Relaxed structures: P-3m1 CaMg2As2(0001) on Pm-3m SrTiO3(110)

5 cells of CaMg2As2(0001) on 4 of SrTiO3(110), with [1-100] along [001]; the film is strained by +3.9% and +1.8% in the plane and −1.6% along its normal. The learned potential PET-MAD placed the film on the substrate, for up to three pairs of terminations. DFT then relaxed up to 6 Å on each side of the interface, with the rest of the substrate held and the rest of the film rigid, and the same atoms of each slab alone.

The interface (30 As, 15 Ca, 30 Mg, 84 O, 28 Sr and 28 Ti atoms), relaxed in r2SCAN+rVV10:
215
Lattice="-7.804 0 0 -3.902 -11.0365 0 0 0 53.76" pbc="T T F"
O -9.752 -6.598 7.202
O -5.85 -6.598 7.202
O -5.85 -1.08 7.202
O -1.948 -1.08 7.202
O -7.802 -8.435 8.108
O -3.9 -8.435 8.108
O -7.802 -2.916 8.108
O -3.9 -2.916 8.108
Ti -9.754 -8.003 8.231
Ti -5.852 -8.003 8.231
Ti -5.852 -2.485 8.231
Ti -1.95 -2.485 8.231
Sr -7.802 -10.961 8.284
Sr -3.901 -10.961 8.284
Sr -7.802 -5.443 8.284
Sr -3.901 -5.443 8.284
O -9.754 -9.834 9.521
O -5.852 -9.834 9.521
O -5.852 -4.316 9.521
O -1.95 -4.316 9.521
O -9.755 -7.072 9.781
O -5.854 -7.072 9.781
O -5.854 -1.554 9.781
O -1.952 -1.554 9.781
Ti -9.753 -10.971 11.008
Ti -5.851 -10.971 11.008
O -7.804 -5.535 11.016
Ti -5.851 -5.453 11.008
O -3.902 -5.535 11.016
Ti -1.949 -5.453 11.008
O -7.804 -0.017 11.016
O -3.902 -0.017 11.016
Sr -7.803 -8.243 11.054
Sr -3.901 -8.243 11.054
Sr -7.803 -2.725 11.054
Sr -3.901 -2.725 11.054
O -9.755 -9.657 12.401
O -5.853 -9.657 12.401
O -9.755 -6.898 12.401
O -5.853 -6.898 12.401
O -5.853 -4.139 12.401
O -1.951 -4.139 12.401
O -5.853 -1.38 12.401
O -1.951 -1.38 12.401
Ti -9.755 -8.277 13.78
O -7.804 -8.277 13.78
Ti -5.853 -8.277 13.78
O -3.902 -8.277 13.78
Sr -7.804 -5.518 13.78
Sr -3.902 -5.518 13.78
O -7.804 -2.759 13.78
Ti -5.853 -2.759 13.78
O -3.902 -2.759 13.78
Ti -1.951 -2.759 13.78
Sr -3.902 0 13.78
Sr 0 0 13.78
O -9.755 -9.657 15.16
O -5.853 -9.657 15.16
O -9.755 -6.898 15.16
O -5.853 -6.898 15.16
O -5.853 -4.139 15.16
O -1.951 -4.139 15.16
O -5.853 -1.38 15.16
O -1.951 -1.38 15.16
Sr -7.804 -8.277 16.539
Sr -3.902 -8.277 16.539
O -7.804 -5.518 16.539
Ti -5.853 -5.518 16.539
O -3.902 -5.518 16.539
Ti -1.951 -5.518 16.539
Sr -7.804 -2.759 16.539
Sr -3.902 -2.759 16.539
Ti -5.853 0 16.539
O -3.902 0 16.539
Ti -1.951 0 16.539
O 0 0 16.539
O -9.755 -9.657 17.919
O -5.853 -9.657 17.919
O -9.755 -6.898 17.919
O -5.853 -6.898 17.919
O -5.853 -4.139 17.919
O -1.951 -4.139 17.919
O -5.853 -1.38 17.919
O -1.951 -1.38 17.919
Ti -9.755 -8.277 19.298
O -7.804 -8.277 19.298
Ti -5.853 -8.277 19.298
O -3.902 -8.277 19.298
Sr -7.804 -5.518 19.298
Sr -3.902 -5.518 19.298
O -7.804 -2.759 19.298
Ti -5.853 -2.759 19.298
O -3.902 -2.759 19.298
Ti -1.951 -2.759 19.298
Sr -3.902 0 19.298
Sr 0 0 19.298
O -9.753 -6.877 20.626
O -5.852 -6.852 20.606
O -1.929 -1.359 20.62
O -5.873 -1.339 20.61
O -9.735 -9.628 20.765
O -5.867 -9.619 20.766
O -5.837 -4.086 20.789
O -1.962 -4.105 20.764
Sr -7.797 -8.276 21.974
Sr -3.907 -8.25 21.959
Sr -7.825 -2.788 21.972
Sr -3.874 -2.76 22.023
O -3.904 -0.109 22.035
Ti -5.848 -0.006 22.037
O -11.695 -11.026 22.062
Ti -5.863 -11.014 22.086
O -3.901 -5.568 22.067
O -7.796 -5.526 22.052
Ti -5.851 -5.507 22.091
Ti -1.953 -5.475 22.096
O -5.883 -7.187 23.192
O -5.934 -1.676 23.23
O -1.852 -1.63 23.249
O -9.709 -7.112 23.255
O -5.906 -9.988 23.642
O -9.693 -10.009 23.66
O -5.833 -4.5 23.716
O -1.962 -4.428 23.657
O -3.914 -8.508 24.585
Ti -9.76 -8.261 24.621
Ti -5.838 -8.184 24.689
O -3.865 -2.852 24.716
Ti -5.873 -2.723 24.683
O -7.77 -8.457 24.764
O -7.836 -3.036 24.846
Ti -1.934 -2.574 24.776
Sr -7.766 -0.04 24.78
Sr -7.845 -5.641 24.979
Sr -3.845 -5.531 24.997
Sr -3.953 -0.04 25.016
O -5.803 -6.774 25.838
O -5.914 -1.417 25.91
O -1.905 -1.13 25.897
O -9.839 -7.172 26.022
Mg -9.605 -8.248 27.732
Mg -1.79 -0.191 27.739
Mg -5.652 -6.612 27.788
Mg -5.689 -1.864 27.803
As -4.3 -4.246 28.216
Mg -1.67 -4.177 28.275
As -8.244 -10.662 28.352
As -4.367 -8.846 28.384
As -8.14 -6.325 28.716
As -8.169 -2.052 28.857
Ca -10.821 -10.777 30.243
Ca -6.911 -8.688 30.223
Ca -3.058 -6.476 30.334
Ca -6.802 -4.224 30.327
Ca -3.052 -1.936 30.356
As -9.531 -8.631 32.046
As -5.608 -6.432 32.044
As -1.742 -4.22 32.04
As -5.605 -2 32.048
As -5.634 -10.827 32.065
Mg -8.214 -10.836 32.833
Mg -4.312 -8.629 32.833
Mg -8.214 -6.421 32.833
Mg -4.312 -4.214 32.833
Mg -8.214 -2.007 32.833
Mg -5.625 -10.838 34.736
Mg -9.527 -8.631 34.736
Mg -5.625 -6.423 34.736
Mg -1.723 -4.216 34.736
Mg -5.625 -2.009 34.736
As -8.214 -10.837 35.531
As -4.312 -8.63 35.531
As -8.214 -6.422 35.531
As -4.312 -4.215 35.531
As -8.214 -2.008 35.531
Ca -10.821 -10.838 37.28
Ca -6.919 -8.63 37.28
Ca -3.017 -6.423 37.28
Ca -6.919 -4.216 37.28
Ca -3.017 -2.009 37.28
As -5.626 -10.836 39.029
As -9.528 -8.629 39.029
As -5.626 -6.422 39.029
As -1.724 -4.214 39.029
As -5.626 -2.007 39.029
Mg -8.214 -10.836 39.822
Mg -4.312 -8.629 39.822
Mg -8.214 -6.421 39.822
Mg -4.312 -4.214 39.822
Mg -8.214 -2.007 39.822
Mg -5.625 -10.838 41.726
Mg -9.527 -8.631 41.726
Mg -5.625 -6.423 41.726
Mg -1.723 -4.216 41.726
Mg -5.625 -2.009 41.726
As -8.216 -10.838 42.522
As -4.314 -8.631 42.522
As -8.216 -6.424 42.522
As -4.314 -4.217 42.522
As -8.216 -2.009 42.522
Ca -10.821 -10.837 44.221
Ca -6.919 -8.629 44.221
Ca -3.017 -6.422 44.221
Ca -6.919 -4.215 44.221
Ca -3.017 -2.007 44.221
As -5.645 -10.838 46.025
As -9.547 -8.631 46.025
As -5.645 -6.424 46.025
As -1.743 -4.217 46.025
As -5.645 -2.009 46.025
Mg -8.235 -10.836 46.576
Mg -4.333 -8.628 46.576
Mg -8.235 -6.421 46.576
Mg -4.333 -4.214 46.576
Mg -8.235 -2.006 46.576

The strained slab of P-3m1 CaMg2As2(0001) alone (30 As, 15 Ca and 30 Mg atoms), relaxed in r2SCAN+rVV10:
75
Lattice="-7.804 0 0 -3.902 -11.0365 0 0 0 32" pbc="T T F"
Mg -5.577 -10.852 6.699
Mg -9.48 -8.643 6.7
Mg -5.577 -6.438 6.701
Mg -1.675 -4.23 6.701
Mg -5.576 -2.023 6.701
As -8.164 -10.852 7.263
As -4.263 -8.646 7.263
As -8.166 -6.438 7.263
As -4.263 -4.231 7.263
As -8.166 -2.023 7.262
Ca -10.788 -10.853 9.06
Ca -6.886 -8.646 9.06
Ca -2.985 -6.438 9.062
Ca -6.886 -4.231 9.06
Ca -2.985 -2.024 9.062
As -5.592 -10.855 10.763
As -9.494 -8.647 10.763
As -5.592 -6.44 10.763
As -1.69 -4.232 10.763
As -5.592 -2.025 10.763
Mg -8.183 -10.854 11.558
Mg -4.281 -8.646 11.558
Mg -8.183 -6.439 11.558
Mg -4.281 -4.232 11.558
Mg -8.183 -2.024 11.558
Mg -5.593 -10.855 13.461
Mg -9.495 -8.648 13.461
Mg -5.593 -6.441 13.461
Mg -1.691 -4.234 13.461
Mg -5.593 -2.026 13.461
As -8.182 -10.854 14.255
As -4.28 -8.647 14.255
As -8.182 -6.44 14.255
As -4.28 -4.232 14.255
As -8.182 -2.025 14.255
Ca -10.79 -10.855 16.005
Ca -6.888 -8.648 16.005
Ca -2.986 -6.441 16.005
Ca -6.888 -4.233 16.005
Ca -2.986 -2.026 16.005
As -5.594 -10.854 17.753
As -9.496 -8.646 17.753
As -5.594 -6.439 17.753
As -1.692 -4.232 17.753
As -5.594 -2.025 17.753
Mg -8.183 -10.854 18.547
Mg -4.281 -8.646 18.547
Mg -8.183 -6.439 18.547
Mg -4.281 -4.232 18.547
Mg -8.183 -2.024 18.547
Mg -5.593 -10.855 20.45
Mg -9.495 -8.648 20.45
Mg -5.593 -6.441 20.45
Mg -1.691 -4.234 20.45
Mg -5.593 -2.026 20.45
As -8.184 -10.856 21.247
As -4.282 -8.649 21.247
As -8.184 -6.441 21.247
As -4.282 -4.234 21.247
As -8.184 -2.027 21.247
Ca -10.79 -10.854 22.945
Ca -6.888 -8.647 22.945
Ca -2.986 -6.439 22.945
Ca -6.888 -4.232 22.945
Ca -2.986 -2.025 22.945
As -5.613 -10.856 24.75
As -9.515 -8.649 24.75
As -5.613 -6.441 24.75
As -1.711 -4.234 24.75
As -5.613 -2.027 24.75
Mg -8.203 -10.853 25.301
Mg -4.301 -8.646 25.301
Mg -8.203 -6.439 25.301
Mg -4.301 -4.231 25.301
Mg -8.203 -2.024 25.301
